Relaxed surfaces of GdAlNb2O6 (C2/m)

Miller indices refer to the conventional cell with roughly a = 5.0 Å, b = 8.7 Å, c = 17.4 Å, beta = 95.5°. A slab's termination, or an adsorbate's site, needn't be the most stable one. Unless it was free, the lattice is the bulk crystal's, which may come from another functional.

A (001) slab (6 Al, 6 Gd, 12 Nb and 36 O atoms, net moment 42.5 μB), relaxed in r2SCAN:
60
Lattice="5.0102 0 0 0 8.6587 0 0 0 32.643" pbc="T T F"
Gd 0.866 4.329 7.96
O 0.029 2.892 9.29
O 2.496 4.329 9.315
O 0.029 5.767 9.29
O 4.974 0 9.391
O 2.513 1.5 9.398
O 2.513 7.159 9.398
Nb 1.663 0 10.529
Nb 4.17 1.431 10.632
Nb 4.169 4.329 10.61
Nb 4.17 7.227 10.632
Nb 1.685 2.866 10.696
Nb 1.685 5.792 10.696
O 0.058 0 11.921
O 2.488 1.383 11.94
O 2.488 7.276 11.94
O 4.98 2.916 11.955
O 2.551 4.329 11.977
O 4.98 5.742 11.955
Gd 1.671 0 13.621
Gd 4.211 4.329 13.65
O 3.285 0 15.293
O 0.855 1.407 15.345
O 0.787 4.329 15.313
O 0.855 7.252 15.345
O 3.364 2.929 15.354
O 3.364 5.729 15.354
Al 5.008 0 16.315
Al 2.505 1.476 16.311
Al 0 2.853 16.332
Al 2.507 4.329 16.328
Al 0 5.805 16.332
Al 2.505 7.183 16.311
O 1.718 0 17.33
O 4.151 1.4 17.289
O 1.65 2.922 17.298
O 4.231 4.329 17.35
O 1.65 5.736 17.298
O 4.151 7.259 17.289
Gd 3.305 0 18.993
Gd 0.834 4.329 19.022
O 4.965 0 20.666
O 2.535 1.413 20.688
O 0.018 2.947 20.703
O 2.447 4.329 20.722
O 0.018 5.712 20.703
O 2.535 7.246 20.688
Nb 0.82 1.463 21.947
Nb 0.82 7.196 21.947
Nb 3.346 0 22.033
Nb 3.346 2.898 22.011
Nb 3.346 5.761 22.011
Nb 0.842 4.329 22.114
O 5.003 2.829 23.245
O 5.003 5.829 23.245
O 0.009 0 23.328
O 2.541 4.329 23.252
O 2.476 1.438 23.353
O 2.476 7.221 23.353
Gd 1.639 0 24.683

A (001) slab (3 Al, 3 Gd, 6 Nb and 18 O atoms, net moment 22 μB), relaxed in r2SCAN with the first 14 atoms held:
30
Lattice="5.0019 0 0 -2.4926 4.3366 0 0 0 31.0097" pbc="T T F"
O 0.024 0.041 11.949
O 2.459 1.452 11.951
O 0.033 2.855 11.951
Gd 0.846 1.462 13.636
O 1.647 2.846 15.303
O 1.644 0.039 15.35
O -0.785 1.445 15.35
Al 0 0 16.322
Al 2.533 1.429 16.322
Al -0.023 2.908 16.322
O 0.862 1.49 17.34
O 3.294 2.892 17.293
O 0.866 4.297 17.293
Gd 1.663 2.874 19.007
Gd 1.683 2.909 7.748
O 2.515 1.485 9.31
O 0.034 2.92 9.31
O 2.486 4.296 9.321
Nb 0.833 1.44 10.582
Nb 3.332 0.013 10.668
Nb -1.649 2.896 10.668
O 2.476 1.496 20.669
O 0.063 2.892 20.669
O 2.473 4.275 20.675
Nb 1.66 0.009 21.959
Nb -0.819 1.444 21.959
Nb 1.667 2.88 22.082
O 0.011 0.018 23.163
O 2.525 1.411 23.16
O -0.035 2.892 23.16

A (010) slab (9 Al, 9 Gd, 18 Nb and 54 O atoms, net moment 63 μB), relaxed in r2SCAN:
90
Lattice="5.0102 0 0 -1.6965 17.263 0 0 0 26.9916" pbc="T T F"
O -0.173 7.021 7.685
O 3.487 10.242 7.685
O -0.087 4.25 7.785
Nb 3.498 5.596 7.8
Nb -0.184 11.667 7.8
O 3.401 13.013 7.785
O 1.454 0.949 7.872
O 1.86 16.314 7.872
Al 0 0 8.107
Nb 0.886 5.732 9.04
Nb 2.428 11.531 9.04
Al 2.505 0 9.146
O 2.545 6.967 9.105
O 0.769 10.296 9.105
Gd 0.842 2.703 9.215
O 2.481 4.381 9.159
Gd -0.848 8.632 9.165
O 0.833 12.882 9.159
Gd 2.472 14.56 9.215
O 4.169 1.072 9.303
O -0.855 16.191 9.303
O 1.637 0.964 10.626
O 0.043 4.413 10.554
Nb 3.346 5.673 10.604
O 0.009 6.988 10.559
O 3.305 10.275 10.559
Nb -0.032 11.59 10.604
O 3.271 12.85 10.554
O 1.677 16.299 10.626
Al 0 0 10.76
Al 2.505 0 12.03
Nb 0.843 5.679 12.022
O 2.494 7.013 12.035
O 0.819 10.25 12.035
Nb 2.471 11.585 12.022
O 4.16 0.986 12.131
O 2.541 4.399 12.085
O 0.773 12.864 12.085
O -0.846 16.277 12.131
Al 0 0 13.496
O 1.728 1.024 13.496
Gd 3.314 2.696 13.496
O -0.03 4.399 13.496
Nb 3.365 5.76 13.496
O 0.048 7.006 13.496
Gd 1.657 8.632 13.496
O 3.266 10.258 13.496
Nb -0.051 11.503 13.496
O 3.344 12.864 13.496
Gd -0.001 14.567 13.496
O 1.586 16.239 13.496
O 4.16 0.986 14.861
O 2.541 4.399 14.906
O 0.773 12.864 14.906
O -0.846 16.277 14.861
Al 2.505 0 14.962
Nb 0.843 5.679 14.969
O 2.494 7.013 14.957
O 0.819 10.25 14.957
Nb 2.471 11.585 14.969
Al 0 0 16.232
O 1.637 0.964 16.366
O 0.043 4.413 16.437
Nb 3.346 5.673 16.388
O 0.009 6.988 16.432
O 3.305 10.275 16.432
Nb -0.032 11.59 16.388
O 3.271 12.85 16.437
O 1.677 16.299 16.366
O 4.169 1.072 17.689
O -0.855 16.191 17.689
Al 2.505 0 17.845
Gd 0.842 2.703 17.776
O 2.481 4.381 17.833
Gd -0.848 8.632 17.826
O 0.833 12.882 17.833
Gd 2.472 14.56 17.776
O 2.545 6.967 17.887
O 0.769 10.296 17.887
Nb 0.886 5.732 17.951
Nb 2.428 11.531 17.951
Al 0 0 18.884
O 1.454 0.949 19.12
O 1.86 16.314 19.12
O -0.087 4.25 19.207
Nb 3.498 5.596 19.192
Nb -0.184 11.667 19.192
O 3.401 13.013 19.207
O -0.173 7.021 19.306
O 3.487 10.242 19.306

A (113) slab (12 Al, 12 Gd, 24 Nb and 72 O atoms, net moment 84 μB), relaxed in r2SCAN:
120
Lattice="5.0019 0 0 1.6261 22.5306 0 0 0 28.7409" pbc="T T F"
O 1.681 21.279 7.68
O 4.379 12.81 7.997
O 1.428 17.735 8.046
O 0.542 5.098 8.076
Nb 2.298 19.523 8.164
O 5.159 9.384 8.746
Nb 4.156 11.063 8.74
Al 4.708 3.828 8.822
O 4.082 2.053 8.926
Gd 5.069 22.178 8.869
O 3.967 20.292 9.05
Nb 4.789 18.372 9.098
O 4.007 16.366 9.212
Gd 3.201 14.053 9.331
O 3.151 4.362 9.363
Gd 1.687 5.978 9.631
O 2.544 11.977 9.709
Nb 1.793 10.118 9.789
Al 2.514 2.8 9.886
O 2.533 8.13 9.94
O 1.747 1.083 9.967
Nb 2.325 17.298 10.037
O 1.525 19.308 10.024
O 0.826 3.422 10.191
O 1.511 15.35 10.313
Al 5.057 1.753 10.583
O 5.009 11.051 10.621
Nb 4.224 9.051 10.799
O 4.172 0.094 10.95
O 5.104 7.109 11.013
O 3.967 18.258 10.987
Nb 4.859 16.355 11.189
O 3.392 2.474 11.415
O 4.009 14.424 11.416
Al 2.486 0.816 11.717
O 2.537 10.04 11.718
Nb 1.722 8.106 11.938
O 1.54 17.349 12.011
O 2.526 6.169 12.124
O 3.283 21.695 12.147
Gd 2.437 19.485 12.168
O 0.809 1.577 12.311
Nb 2.352 15.404 12.317
O 1.568 13.446 12.655
O 5.035 9.067 12.761
Gd 5.778 11.26 12.767
Al 1.64 22.476 12.756
Nb 4.23 7.095 12.969
O 4.047 16.38 13.147
O 5.843 20.824 13.201
O 3.374 0.694 13.365
O 5.04 5.13 13.37
Nb 4.876 14.426 13.398
Gd 4.277 2.955 13.452
O 4.085 12.527 13.795
Al 4.169 21.575 13.806
O 2.576 8.085 13.865
Nb 1.731 6.162 14.11
O 3.284 19.928 14.243
O 1.495 15.499 14.258
O 2.641 4.245 14.482
O 2.477 22.346 14.498
Nb 2.405 13.582 14.63
O 5.052 7.216 14.946
O 1.559 11.659 14.876
Al 1.593 20.7 14.934
Nb 4.262 5.318 15.343
Gd 4.861 16.789 15.289
O 4.097 14.614 15.371
O 5.763 19.05 15.376
O 4.92 21.451 15.54
O 5.091 3.364 15.594
Nb 4.908 12.649 15.772
Gd 3.359 8.484 15.973
O 4.103 10.677 15.98
Al 4.122 19.799 15.985
O 2.567 6.298 16.086
Nb 1.783 4.34 16.424
O 3.326 18.167 16.43
Gd 1.699 0.259 16.573
O 1.61 13.575 16.617
O 2.478 20.579 16.594
O 2.595 2.394 16.73
Nb 2.413 11.638 16.803
O 1.598 9.704 17.023
Al 1.65 18.928 17.024
O 5.128 5.32 17.325
O 5.745 17.27 17.326
Nb 4.278 3.389 17.552
O 4.034 12.635 17.728
O 0.168 1.485 17.754
O 4.966 19.65 17.791
Nb 4.913 10.693 17.942
O 4.129 8.693 18.12
Al 4.081 17.99 18.157
O 2.625 4.394 18.428
O 3.309 16.322 18.55
O 2.611 0.436 18.716
Nb 1.81 2.446 18.704
O 1.603 11.614 18.801
O 2.389 18.661 18.774
Al 1.622 16.944 18.854
O 1.591 7.767 19.032
Nb 2.342 9.626 18.952
Gd 2.449 13.766 19.11
Gd 0.935 5.691 19.41
O 5.987 15.382 19.378
O 5.13 3.378 19.529
Nb 4.349 1.372 19.643
O 1.794 21.983 19.691
O 5.055 17.691 19.814
Al 4.429 15.916 19.919
Gd 5.695 20.097 19.872
Nb 4.981 8.681 20.001
O 3.979 10.359 19.995
Nb 1.838 0.221 20.577
O 2.707 2.009 20.695
O 4.758 6.934 20.744
O 3.593 14.646 20.665
O 4.081 20.995 21.061

A (111) slab (9 Al, 9 Gd, 18 Nb and 54 O atoms, net moment 59 μB), relaxed in r2SCAN:
90
Lattice="5.0019 0 0 1.6429 18.2129 0 0 0 28.3471" pbc="T T F"
O 0.493 3.222 7.991
O 4.891 9.246 8.231
Nb 2.554 14.313 8.268
O 3.99 15.569 8.717
O 2.464 6.663 8.767
Al 4.666 2.274 9.123
O 1.61 12.624 9.05
Gd 1.642 4.57 9.172
Nb 3.997 7.904 9.157
O 3.112 2.967 9.454
Nb 4.926 13.802 9.486
O 4.04 0.647 9.836
O 2.514 9.058 9.763
Gd 5.807 10.517 9.827
O 5.024 6.205 9.951
O 1.558 15.071 9.95
Al 2.465 1.693 10.487
O 4.15 12.103 10.451
Gd 4.91 16.658 10.505
O 0.779 2.367 10.554
Nb 1.667 7.362 10.58
O 4.983 8.558 10.896
Nb 2.467 13.359 10.913
O 1.697 0.099 11.15
O 4.161 14.591 11.302
O 2.435 5.608 11.408
Al 5.008 0.932 11.515
O 1.613 11.634 11.792
Nb 4.15 6.773 11.864
O 3.346 1.906 12.026
Nb 4.966 12.852 12.285
O 2.494 7.987 12.376
O 5.771 17.74 12.427
O 1.648 14.048 12.728
Al 2.469 0.457 12.894
O 4.954 5.062 12.911
O 0.783 1.383 13.189
Nb 1.644 6.278 13.274
O 4.16 11.113 13.281
Nb 2.47 12.297 13.636
O 4.98 7.562 13.673
Gd 4.223 3.051 13.782
O 3.283 17.289 13.851
O 4.089 13.601 14.078
Al 0 0 14.174
Gd 3.322 9.106 14.174
O 2.556 4.612 14.269
O 3.362 0.924 14.496
Gd 2.421 15.162 14.566
Nb 4.175 5.916 14.712
O 1.665 10.651 14.674
O 2.485 7.1 15.066
Nb 5.001 11.935 15.073
O 5.862 16.83 15.158
O 1.691 13.151 15.436
Al 4.175 17.756 15.453
O 4.997 4.165 15.619
O 0.874 0.473 15.92
O 4.151 10.226 15.972
Nb 1.679 5.361 16.062
O 3.299 16.307 16.321
Nb 2.495 11.44 16.483
O 5.031 6.579 16.555
Al 1.637 17.28 16.832
O 4.21 12.605 16.94
O 2.483 3.622 17.045
O 4.948 18.114 17.197
Nb 4.178 4.854 17.435
O 1.662 9.655 17.452
Gd 1.735 1.554 17.842
Nb 4.978 10.851 17.767
O 5.866 15.846 17.793
O 2.495 6.11 17.896
Al 4.179 16.519 17.861
O 5.087 3.142 18.397
O 1.621 12.008 18.397
Gd 0.837 7.696 18.52
O 2.605 17.566 18.511
O 4.13 9.155 18.584
Nb 1.719 4.411 18.861
O 3.533 15.246 18.893
Nb 2.648 10.309 19.19
Gd 5.003 13.643 19.176
Al 1.979 15.939 19.224
O 5.035 5.589 19.297
O 2.655 2.644 19.63
O 4.181 11.55 19.58
Nb 4.09 3.9 20.079
O 1.753 8.967 20.116
O 6.152 14.991 20.356
